Relaxed structures from a DFT study of Y in place of Hf paired with a vacancy of O at the 180° domain wall on (010) in polar orthorhombic (Pca21) HfO2

They can include metastable forms and reference structures, such as a clean host or a free molecule. Learned potentials proposed many of the starting structures, and made any amorphous part.

The defect with the wall at one place (Hf71O143Y, charge +1), relaxed in r2SCAN+rVV10:
215
Lattice="5.0433 5.2312 0 -5.0433 5.2312 0 -0.0006 0.0002 45.3435" pbc="T T T"
O -1.307 1.543 0
O 1.223 3.765 0.003
O -1.299 4.076 0.004
O 3.745 4.076 0.004
O -3.829 6.298 0
O 1.214 6.298 0
O -1.307 6.774 0
O 1.223 8.996 0.003
Hf 0.035 2.521 1.21
Hf -2.486 5.32 1.21
Hf 2.557 5.32 1.21
Hf 0.035 7.753 1.21
O 1.762 1.889 2.237
O -0.759 5.952 2.237
O 4.284 5.952 2.237
O 1.762 7.12 2.237
O -0.819 3.367 2.837
O -3.341 4.474 2.837
O 1.703 4.474 2.836
O -0.819 8.599 2.837
Hf -2.553 2.764 3.877
Hf 2.491 2.764 3.877
Hf -0.031 5.077 3.877
Hf -0.031 10.308 3.877
O -1.28 1.408 4.875
O -3.802 6.433 4.875
O 1.242 6.433 4.875
O -1.28 6.639 4.875
O 1.253 3.825 5.252
O -1.269 4.016 5.252
O 3.774 4.016 5.252
O 1.252 9.056 5.252
Hf -0.012 2.448 6.22
Hf -2.533 5.392 6.22
Hf 2.51 5.392 6.22
Hf -0.012 7.68 6.22
O 1.812 1.919 7.221
O -0.709 5.921 7.221
O 4.334 5.922 7.221
O 1.812 7.15 7.221
O -0.701 3.302 7.937
O -3.222 4.539 7.937
O 1.821 4.538 7.937
O -0.701 8.533 7.937
Hf -2.525 2.781 8.899
Hf 2.518 2.781 8.9
Hf -0.004 5.059 8.9
Hf -0.004 10.291 8.899
O -1.269 1.387 9.889
O -3.79 6.454 9.889
O 1.253 6.453 9.888
O -1.268 6.618 9.889
O 1.27 3.837 10.294
O -1.252 4.004 10.295
O 3.791 4.004 10.292
O 1.269 9.068 10.293
Hf 0.001 2.444 11.232
Hf -2.521 5.397 11.232
Hf 2.523 5.397 11.23
Hf 0.001 7.675 11.23
O 1.831 1.918 12.244
O -0.691 5.922 12.245
O 4.351 5.922 12.241
O 1.83 7.15 12.241
O -0.665 3.294 12.969
O -3.188 4.544 12.963
O 1.851 4.543 12.966
O -0.671 8.532 12.96
Hf -2.498 2.776 13.914
Hf 2.547 2.787 13.909
Hf 0.026 5.06 13.914
Hf 0.024 10.29 13.91
O -1.25 1.384 14.919
O 1.276 6.444 14.916
O -3.765 6.457 14.921
O -1.242 6.629 14.918
O 1.307 3.829 15.331
O -1.22 4.011 15.319
O 3.823 4.014 15.31
O 1.297 9.058 15.301
Hf 0.03 2.442 16.249
Hf -2.494 5.402 16.233
Hf 0.019 7.69 16.249
Hf 2.545 5.383 16.26
O 1.822 1.894 17.332
O -0.705 5.946 17.301
O 4.337 5.944 17.285
O 1.806 7.113 17.272
O -3.18 4.511 17.913
O -0.609 3.309 17.973
O 1.88 4.543 18.035
O -0.678 8.535 17.974
Hf -2.448 2.77 18.88
Hf 0.061 5.097 18.929
Hf 0.111 10.313 18.915
Hf 2.59 2.772 18.977
O -1.202 1.38 19.994
O 1.302 6.503 20.044
O -3.694 6.418 20.074
O -1.179 6.644 20.084
O -1.296 4.093 20.168
O 1.305 8.984 20.184
O 3.912 4.078 20.301
O 1.335 3.836 20.415
Hf -0.045 2.56 21.322
Hf 2.628 5.378 21.304
Hf 0.105 7.732 21.289
Hf -2.456 5.29 21.408
O -0.663 4.097 22.518
O -1.396 1.492 22.564
O 1.212 1.63 22.648
O -3.605 3.975 22.625
O 3.191 4.022 22.724
O 1.172 6.449 22.662
O -1.346 6.591 22.704
Y 4.947 5.308 23.926
Hf -0.163 5.368 24.037
Hf 2.358 7.739 24.056
Hf -2.543 7.788 24.055
O 1.079 3.848 24.861
O -1.479 4.062 24.999
O 1.115 8.97 25.148
O 3.639 4.006 25.183
O 1.174 6.484 25.279
O -1.332 6.599 25.308
O 3.647 6.659 25.302
O 1.212 1.311 25.369
Hf -0.121 2.767 26.364
Hf -2.697 5.072 26.421
Hf 2.396 5.104 26.409
Hf -0.163 8.004 26.461
O 0.57 4.552 27.287
O -1.914 3.313 27.37
O 3.072 3.32 27.417
O 0.579 9.767 27.409
O -1.89 5.953 28.043
O 0.597 1.919 28.055
O 3.144 5.944 28.054
O 0.643 7.119 28.067
Hf -0.106 0.175 29.108
Hf -0.096 5.388 29.071
Hf -2.632 7.676 29.103
Hf 2.433 7.691 29.086
O 1.142 3.84 30.016
O -1.372 4.017 30.032
O 3.67 4.016 30.042
O 1.151 9.062 30.036
O 1.164 1.224 30.439
O 1.166 6.448 30.426
O -1.348 6.613 30.421
O 3.685 6.631 30.431
Hf -0.101 2.789 31.429
Hf -2.62 5.058 31.428
Hf 2.419 5.065 31.427
Hf -0.099 8.01 31.422
O -1.927 3.3 32.384
O 3.109 3.294 32.378
O 0.593 4.543 32.381
O 0.594 9.772 32.384
O 0.608 1.922 33.105
O -1.91 5.921 33.105
O 3.133 5.921 33.104
O 0.612 7.151 33.103
Hf -0.08 0.166 34.107
Hf -0.08 5.399 34.109
Hf -2.602 7.676 34.106
Hf 2.441 7.675 34.109
O 1.175 3.839 35.052
O -1.346 4.004 35.053
O 3.697 4.004 35.051
O 1.176 9.069 35.053
O -1.335 1.387 35.458
O -3.856 6.454 35.457
O 1.187 6.455 35.458
O -1.334 6.619 35.457
Hf -0.075 2.782 36.438
Hf -2.597 5.06 36.438
Hf 2.447 5.059 36.438
Hf -0.076 8.013 36.439
O -1.9 3.304 37.409
O 3.143 3.304 37.408
O 0.622 4.538 37.408
O 0.622 9.769 37.409
O 0.626 1.921 38.125
O -1.896 5.921 38.125
O 3.147 5.921 38.125
O 0.626 7.152 38.125
Hf -0.071 0.162 39.118
Hf -0.071 5.393 39.118
Hf -2.593 7.68 39.118
Hf 2.451 7.68 39.118
O 1.189 3.825 40.094
O -1.332 4.016 40.094
O 3.711 4.016 40.094
O 1.189 9.057 40.094
O -1.327 1.409 40.47
O -3.849 6.432 40.47
O 1.195 6.432 40.47
O -1.327 6.641 40.47
Hf -0.052 2.764 41.461
Hf -2.573 5.077 41.461
Hf 2.47 5.077 41.461
Hf -0.052 7.995 41.461
O -1.781 3.371 42.511
O -4.302 4.47 42.511
O 0.741 4.47 42.511
O -1.781 8.602 42.511
O 0.672 1.888 43.107
O -1.85 5.952 43.107
O 3.194 5.953 43.107
O 0.672 7.12 43.107
Hf 2.398 2.521 44.126
Hf -0.124 5.32 44.127
Hf 4.92 5.32 44.127
Hf 2.398 7.752 44.126

The defect with the wall at one place (Hf71O143Y, charge +1), relaxed in r2SCAN+rVV10:
215
Lattice="5.0433 5.2312 0 -5.0433 5.2312 0 -0.0006 0.0002 45.3435" pbc="T T T"
O -1.307 1.543 0.01
O 1.214 3.768 0.013
O -1.309 4.074 0.002
O 3.734 4.074 0.002
O -3.826 6.299 0.005
O 1.217 6.299 0.005
O -1.307 6.774 0.01
O 1.214 9 0.013
Hf 0.034 2.518 1.221
Hf -2.492 5.315 1.219
Hf 2.551 5.315 1.219
Hf 0.034 7.75 1.221
O 1.759 1.881 2.24
O -0.761 5.944 2.237
O 4.282 5.944 2.237
O 1.759 7.112 2.24
O -0.833 3.361 2.837
O -3.353 4.464 2.836
O 1.69 4.464 2.836
O -0.833 8.592 2.837
Hf -2.566 2.757 3.883
Hf 2.478 2.757 3.883
Hf -0.044 5.068 3.881
Hf -0.044 10.299 3.881
O -1.294 1.397 4.869
O -3.815 6.425 4.869
O 1.228 6.425 4.869
O -1.294 6.629 4.869
O 1.235 3.817 5.249
O -1.286 4.005 5.249
O 3.757 4.005 5.249
O 1.235 9.049 5.249
Hf -0.028 2.437 6.217
Hf -2.55 5.383 6.218
Hf 2.493 5.383 6.218
Hf -0.028 7.668 6.217
O 1.798 1.91 7.209
O -0.723 5.908 7.209
O 4.32 5.908 7.209
O 1.798 7.141 7.209
O -0.72 3.288 7.928
O -3.241 4.528 7.928
O 1.802 4.528 7.929
O -0.72 8.52 7.928
Hf -2.549 2.77 8.893
Hf 2.494 2.77 8.893
Hf -0.028 5.045 8.892
Hf -0.028 10.276 8.892
O -1.293 1.371 9.87
O -3.814 6.443 9.869
O 1.229 6.443 9.869
O -1.293 6.601 9.869
O 1.242 3.826 10.28
O -1.28 3.987 10.28
O 3.763 3.987 10.279
O 1.241 9.057 10.279
Hf -0.025 2.428 11.216
Hf -2.547 5.384 11.216
Hf 2.497 5.384 11.216
Hf -0.025 7.658 11.214
O 1.812 1.909 12.214
O -0.711 5.902 12.216
O 4.335 5.9 12.213
O 1.81 7.139 12.214
O -0.695 3.277 12.946
O -3.218 4.53 12.945
O 1.828 4.534 12.948
O -0.697 8.51 12.944
Hf -2.536 2.766 13.894
Hf 2.511 2.769 13.892
Hf -0.012 5.042 13.895
Hf -0.014 10.264 13.892
O -1.284 1.356 14.873
O -3.801 6.442 14.875
O 1.238 6.443 14.883
O -1.28 6.601 14.878
O 1.26 3.82 15.294
O -1.264 3.978 15.289
O 3.781 3.977 15.3
O 1.256 9.052 15.288
Hf -0.007 2.409 16.198
Hf -2.532 5.38 16.21
Hf 2.511 5.375 16.221
Hf -0.013 7.657 16.229
O 1.82 1.901 17.237
O -0.682 5.892 17.207
O 4.362 5.888 17.217
O 1.827 7.135 17.218
O -0.676 3.27 17.936
O -3.203 4.543 17.937
O 1.86 4.524 17.965
O -0.681 8.502 17.999
Hf 2.511 2.749 18.914
Hf -2.49 2.775 18.867
Hf -0.009 4.995 18.876
Hf -0.001 10.27 18.915
O -1.286 1.34 19.842
O -1.267 6.538 19.838
O -3.792 6.425 19.946
O 1.245 6.426 19.858
O 1.29 9.029 20.236
O 1.263 3.792 20.291
O -1.252 3.99 20.315
O -1.232 9.133 20.437
Hf 0.081 7.562 21.061
Hf -0.044 2.42 21.268
Hf -2.545 5.381 21.275
Hf 2.499 5.361 21.273
O 4.21 5.939 22.189
O -0.811 6.136 22.317
O 1.7 7.069 22.292
O 1.673 1.815 22.402
O -3.307 4.382 22.843
O -0.717 3.364 22.952
O 1.857 4.45 22.963
Hf -2.539 2.799 23.981
Hf -0.021 5.13 23.97
Y -4.993 5.265 24.004
Hf 2.338 2.746 24.12
O -1.23 6.728 24.887
O 1.271 6.435 24.956
O -1.293 1.559 25.08
O 3.694 4.006 25.182
O -3.737 6.535 25.154
O -1.305 4.154 25.276
O 1.161 3.865 25.359
O 1.271 9.041 25.35
Hf -0.041 7.754 26.333
Hf -0.073 2.548 26.446
Hf -2.545 5.375 26.441
Hf 2.492 5.408 26.36
O 4.162 6.046 27.425
O -0.862 6.066 27.387
O 1.641 7.098 27.407
O 1.595 1.849 27.516
O 1.65 4.52 27.939
O -0.873 8.674 27.897
O -0.919 3.466 27.957
O -3.38 4.507 27.992
Hf -2.566 2.726 29.048
Hf 2.527 2.767 29.031
Hf -0.021 5.201 29.045
Hf -0.006 10.447 29.056
O -1.293 1.524 30.184
O 1.145 3.722 30.205
O -1.371 4.207 30.235
O 3.682 4.219 30.222
O 1.228 6.404 30.217
O -1.282 6.754 30.162
O 1.135 8.939 30.229
O -3.829 6.407 30.276
Hf -0.151 2.73 31.464
Hf -2.698 5.145 31.491
Hf 2.349 5.163 31.481
Hf -0.173 7.959 31.479
O -1.879 3.354 32.466
O 3.148 3.36 32.452
O 0.643 4.508 32.467
O 0.64 9.729 32.484
O 0.744 1.853 33.049
O -1.759 6.032 33.029
O 3.275 6.017 33.041
O 0.757 7.076 33.032
Hf -0.063 0.169 34.138
Hf -0.062 5.397 34.132
Hf -2.588 7.709 34.129
Hf 2.46 7.708 34.129
O 1.174 3.828 35.092
O -1.347 4.046 35.09
O 3.695 4.043 35.087
O 1.176 9.056 35.095
O -1.33 1.417 35.467
O -3.848 6.457 35.469
O 1.192 6.454 35.463
O -1.33 6.647 35.459
Hf -0.076 2.792 36.472
Hf -2.597 5.077 36.47
Hf 2.445 5.078 36.47
Hf -0.077 8.021 36.47
O -1.892 3.32 37.438
O 3.149 3.319 37.435
O 0.629 4.549 37.437
O 0.628 9.779 37.437
O 0.641 1.927 38.142
O -1.879 5.941 38.14
O 3.163 5.939 38.141
O 0.642 7.157 38.14
Hf -0.065 0.172 39.143
Hf -0.065 5.403 39.144
Hf -2.586 7.693 39.142
Hf 2.457 7.693 39.143
O 1.191 3.835 40.111
O -1.33 4.028 40.111
O 3.713 4.028 40.111
O 1.191 9.066 40.111
O -1.322 1.419 40.488
O -3.843 6.444 40.488
O 1.2 6.444 40.488
O -1.322 6.65 40.488
Hf -0.05 2.774 41.481
Hf -2.572 5.086 41.479
Hf 2.471 5.086 41.479
Hf -0.05 8.005 41.481
O -1.784 3.378 42.523
O -4.304 4.482 42.523
O 0.739 4.481 42.523
O -1.784 8.609 42.523
O 0.671 1.898 43.121
O -1.849 5.962 43.119
O 3.194 5.962 43.119
O 0.671 7.129 43.122
Hf 2.401 2.528 44.143
Hf -0.126 5.324 44.141
Hf 4.918 5.324 44.141
Hf 2.4 7.759 44.143
